Relaxed surfaces of RhAg7Pd6Zn6 (Cm)

Miller indices refer to the conventional cell with roughly a = 9.4 Å, b = 5.8 Å, c = 11.3 Å, beta = 94.0°. A slab's termination, or an adsorbate's site, needn't be the most stable one. Unless it was free, the lattice is the bulk crystal's, which may come from another functional.

A (001) slab with OH added as an adsorbate (Ag21HOPd18Rh3Zn18), relaxed in r2SCAN with the first 24 atoms held:
62
Lattice="7.7673 4.9337 0 -0.8172 9.8675 0 0 0 23.4061" pbc="T T F"
Ag 2.525 1.604 5.958
Ag 0.946 4.063 6.048
Ag 6.397 4.063 6.048
Ag 4.842 6.538 5.958
Ag 3.263 8.997 6.048
Ag 7.159 11.472 5.958
Ag 3.659 4.078 6.066
Ag 2.113 6.513 6.066
Ag 7.564 6.513 6.066
Ag 0.526 9.012 6.066
Ag 5.976 9.012 6.066
Ag 4.43 11.446 6.066
Ag 1.227 2.496 8.387
Ag 3.952 2.51 8.441
Ag -0.353 4.984 8.387
Ag 5.097 4.984 8.387
Ag 0.818 7.444 8.441
Ag 3.544 7.43 8.387
Ag 6.268 7.444 8.441
Ag 1.964 9.917 8.387
Ag 5.86 12.363 8.387
Rh 0.054 0.034 8.53
Rh 2.371 4.968 8.53
Rh 4.687 9.902 8.53
Zn 2.698 3.509 10.616
Zn 1.194 5.866 10.624
Zn 6.641 5.874 10.611
Zn -0.445 8.448 10.611
Zn 5.001 8.455 10.624
Zn 3.506 10.818 10.616
Pd 1.595 1.013 10.732
Pd 5.425 3.446 10.75
Pd 3.907 5.947 10.729
Pd 6.227 10.876 10.729
Pd -0.026 3.426 10.75
Pd 2.273 8.387 10.75
Pd 0.241 7.073 12.75
Pd 5.688 7.079 12.75
Zn 0.678 2.119 12.838
Pd 3.385 2.15 12.791
Zn 4.512 4.619 12.806
Pd 7.242 4.6 12.825
Zn 2.96 7.072 12.798
Zn 6.842 9.541 12.798
Zn 1.39 9.581 12.838
Zn 5.282 11.988 12.806
Pd 1.788 4.567 12.853
Pd 4.077 9.544 12.852
Pd 5.222 3.317 14.839
Pd 2.001 8.175 14.845
Pd 7.433 8.203 14.845
Pd 1.015 0.645 14.908
Pd 3.575 5.759 14.87
Pd 5.915 10.655 14.87
Zn 2.478 3.374 15.041
Zn 0.823 5.735 14.986
Zn 6.203 5.765 14.98
Zn 4.724 8.175 14.986
Zn 3.291 10.675 15.041
Zn 7.038 13.032 14.98
O 2.658 1.688 16.163
H 2.628 1.669 17.126

A (001) slab with OH added as an adsorbate (Ag21HOPd18Rh3Zn18), relaxed in r2SCAN with the first 24 atoms held:
62
Lattice="7.7673 4.9337 0 -0.8172 9.8675 0 0 0 23.4061" pbc="T T F"
Ag 2.525 1.604 5.958
Ag 0.946 4.063 6.048
Ag 6.397 4.063 6.048
Ag 4.842 6.538 5.958
Ag 3.263 8.997 6.048
Ag 7.159 11.472 5.958
Ag 3.659 4.078 6.066
Ag 2.113 6.513 6.066
Ag 7.564 6.513 6.066
Ag 0.526 9.012 6.066
Ag 5.976 9.012 6.066
Ag 4.43 11.446 6.066
Ag 1.227 2.496 8.387
Ag 3.952 2.51 8.441
Ag -0.353 4.984 8.387
Ag 5.097 4.984 8.387
Ag 0.818 7.444 8.441
Ag 3.544 7.43 8.387
Ag 6.268 7.444 8.441
Ag 1.964 9.917 8.387
Ag 5.86 12.363 8.387
Rh 0.054 0.034 8.53
Rh 2.371 4.968 8.53
Rh 4.687 9.902 8.53
Zn 2.689 3.509 10.614
Zn 1.185 5.876 10.614
Zn 6.625 5.878 10.613
Zn -0.442 8.426 10.624
Zn 5.002 8.432 10.613
Zn 3.488 10.82 10.624
Pd 1.57 1.015 10.73
Pd -0.039 3.438 10.746
Pd 3.907 5.944 10.733
Pd 2.274 8.375 10.744
Pd 6.219 10.857 10.73
Pd 4.596 13.3 10.744
Pd 3.33 2.148 12.788
Zn 0.64 2.16 12.835
Pd 1.799 4.605 12.846
Zn 4.519 4.594 12.804
Pd 0.226 7.035 12.787
Zn 2.945 7.072 12.804
Pd 5.681 7.071 12.773
Zn 1.375 9.546 12.797
Pd 4.095 9.533 12.812
Zn 6.861 9.528 12.835
Zn 5.274 11.989 12.797
Pd 6.418 14.455 12.812
Pd 3.631 5.769 14.843
Pd 7.209 8.041 14.899
Pd 1.993 8.214 14.86
Pd 0.404 10.625 14.854
Pd 5.839 10.651 14.854
Pd 4.331 13.114 14.86
Zn 2.523 3.228 15.031
Zn 6.249 5.644 14.986
Zn 0.861 5.846 15.031
Zn 4.632 8.191 14.985
Zn 3.11 10.654 14.983
Zn 7.015 13.088 14.983
O 1.096 4.159 16.141
H 1.031 4.118 17.101

A (001) slab with OH added as an adsorbate (Ag21HOPd18Rh3Zn18), relaxed in r2SCAN with the first 24 atoms held:
62
Lattice="7.7673 4.9337 0 -0.8172 9.8675 0 0 0 23.4061" pbc="T T F"
Ag 2.525 1.604 5.958
Ag 0.946 4.063 6.048
Ag 6.397 4.063 6.048
Ag 4.842 6.538 5.958
Ag 3.263 8.997 6.048
Ag 7.159 11.472 5.958
Ag 3.659 4.078 6.066
Ag 2.113 6.513 6.066
Ag 7.564 6.513 6.066
Ag 0.526 9.012 6.066
Ag 5.976 9.012 6.066
Ag 4.43 11.446 6.066
Ag 1.227 2.496 8.387
Ag 3.952 2.51 8.441
Ag -0.353 4.984 8.387
Ag 5.097 4.984 8.387
Ag 0.818 7.444 8.441
Ag 3.544 7.43 8.387
Ag 6.268 7.444 8.441
Ag 1.964 9.917 8.387
Ag 5.86 12.363 8.387
Rh 0.054 0.034 8.53
Rh 2.371 4.968 8.53
Rh 4.687 9.902 8.53
Zn 2.707 3.516 10.615
Zn 1.197 5.902 10.622
Zn 6.646 5.875 10.613
Zn 5.034 8.443 10.622
Zn -0.441 8.453 10.613
Zn 3.516 10.824 10.615
Pd 1.598 1.015 10.733
Pd -0.008 3.443 10.742
Pd 3.92 5.956 10.734
Pd 2.296 8.397 10.742
Pd 6.24 10.885 10.734
Pd 5.4 3.43 10.757
Zn 0.742 2.185 12.823
Pd 3.454 2.194 12.783
Pd 1.907 4.684 12.819
Zn 4.643 4.694 12.812
Zn 3.074 7.149 12.795
Pd 5.816 7.123 12.792
Pd 0.335 7.171 12.792
Zn 1.476 9.61 12.823
Pd 4.234 9.603 12.819
Zn 6.96 9.611 12.795
Zn 5.405 12.075 12.812
Pd 7.36 4.675 12.854
Pd 5.379 3.417 14.843
Pd 0.007 3.489 14.844
Pd 2.344 8.391 14.844
Pd 1.812 1.151 14.884
Pd 3.848 5.935 14.864
Pd 6.19 10.828 14.864
Zn 2.754 3.539 15
Zn 1.146 5.948 14.997
Zn 6.482 5.949 15.047
Zn -0.444 8.273 15.047
Zn 5.054 8.376 14.997
Zn 3.557 10.856 15
O 0.148 0.094 16.158
H 0.191 0.121 17.121

A (001) slab with O2H added as an adsorbate (Ag21HO2Pd18Rh3Zn18), relaxed in r2SCAN with the first 24 atoms held:
63
Lattice="7.7673 4.9337 0 -0.8172 9.8675 0 0 0 23.4061" pbc="T T F"
Ag 2.525 1.604 5.958
Ag 0.946 4.063 6.048
Ag 6.397 4.063 6.048
Ag 4.842 6.538 5.958
Ag 3.263 8.997 6.048
Ag 7.159 11.472 5.958
Ag 3.659 4.078 6.066
Ag 2.113 6.513 6.066
Ag 7.564 6.513 6.066
Ag 0.526 9.012 6.066
Ag 5.976 9.012 6.066
Ag 4.43 11.446 6.066
Ag 1.227 2.496 8.387
Ag 3.952 2.51 8.441
Ag -0.353 4.984 8.387
Ag 5.097 4.984 8.387
Ag 0.818 7.444 8.441
Ag 3.544 7.43 8.387
Ag 6.268 7.444 8.441
Ag 1.964 9.917 8.387
Ag 5.86 12.363 8.387
Rh 0.054 0.034 8.53
Rh 2.371 4.968 8.53
Rh 4.687 9.902 8.53
Zn 2.672 3.522 10.628
Zn 1.176 5.886 10.631
Zn 6.634 5.863 10.615
Zn -0.44 8.43 10.621
Zn 4.999 8.445 10.608
Zn 3.502 10.805 10.608
Pd 1.583 1.006 10.724
Pd -0.047 3.449 10.742
Pd 3.896 5.936 10.727
Pd 2.285 8.375 10.747
Pd 6.225 10.878 10.736
Pd 4.598 13.287 10.755
Pd 3.358 2.137 12.746
Pd 5.669 7.064 12.739
Zn 0.632 2.133 12.784
Zn 4.508 4.6 12.796
Pd 0.219 7.077 12.838
Zn 2.946 7.052 12.804
Zn 1.374 9.542 12.797
Pd 4.104 9.534 12.825
Zn 6.834 9.555 12.827
Zn 5.298 11.973 12.844
Pd 6.406 14.445 12.837
Pd 1.741 4.605 12.873
Pd 1.288 0.845 14.85
Pd 5.121 3.271 14.846
Pd 7.433 8.129 14.834
Pd 2.067 8.243 14.835
Pd 3.587 5.718 14.866
Pd 5.7 10.492 14.904
Zn 2.421 3.246 14.984
Zn 6.258 5.733 14.974
Zn 4.707 8.096 14.972
Zn -0.657 8.344 15.015
Zn 3.106 10.696 14.977
Zn 0.959 5.777 15.072
O 7.269 10.864 16.439
O -0.591 7.361 16.894
H 6.31 12.275 17.33

A (001) slab with O2H added as an adsorbate (Ag21HO2Pd18Rh3Zn18), relaxed in r2SCAN with the first 24 atoms held:
63
Lattice="7.7673 4.9337 0 -0.8172 9.8675 0 0 0 23.4061" pbc="T T F"
Ag 2.525 1.604 5.958
Ag 0.946 4.063 6.048
Ag 6.397 4.063 6.048
Ag 4.842 6.538 5.958
Ag 3.263 8.997 6.048
Ag 7.159 11.472 5.958
Ag 3.659 4.078 6.066
Ag 2.113 6.513 6.066
Ag 7.564 6.513 6.066
Ag 0.526 9.012 6.066
Ag 5.976 9.012 6.066
Ag 4.43 11.446 6.066
Ag 1.227 2.496 8.387
Ag 3.952 2.51 8.441
Ag -0.353 4.984 8.387
Ag 5.097 4.984 8.387
Ag 0.818 7.444 8.441
Ag 3.544 7.43 8.387
Ag 6.268 7.444 8.441
Ag 1.964 9.917 8.387
Ag 5.86 12.363 8.387
Rh 0.054 0.034 8.53
Rh 2.371 4.968 8.53
Rh 4.687 9.902 8.53
Zn 2.692 3.506 10.621
Zn 1.191 5.858 10.627
Zn 6.635 5.875 10.607
Zn -0.447 8.444 10.606
Zn 4.995 8.453 10.624
Zn 3.499 10.817 10.618
Pd 1.593 1.013 10.733
Pd 5.42 3.444 10.746
Pd 3.9 5.944 10.726
Pd 6.222 10.87 10.725
Pd -0.029 3.42 10.755
Pd 2.266 8.388 10.754
Pd 0.235 7.065 12.742
Pd 5.678 7.078 12.746
Pd 3.373 2.144 12.8
Zn 4.501 4.614 12.801
Pd 7.235 4.595 12.809
Zn 2.947 7.065 12.794
Zn 6.832 9.533 12.796
Zn 1.37 9.58 12.848
Zn 5.273 11.981 12.798
Zn 0.669 2.101 12.85
Pd 1.775 4.553 12.868
Pd 4.063 9.538 12.854
Pd 2.003 8.182 14.849
Pd 7.435 8.203 14.846
Pd 4.426 13.196 14.824
Pd 3.562 5.76 14.862
Pd 0.148 10.474 14.93
Pd 5.904 10.646 14.86
Zn 0.82 5.731 14.985
Zn 6.176 5.774 14.969
Zn 4.71 8.179 14.986
Zn 3.253 10.679 15.027
Zn 7.038 13.002 14.972
Zn 2.479 3.353 15.051
O 3.062 1.948 16.378
O 1.836 1.258 16.941
H 1.437 10.406 17.436
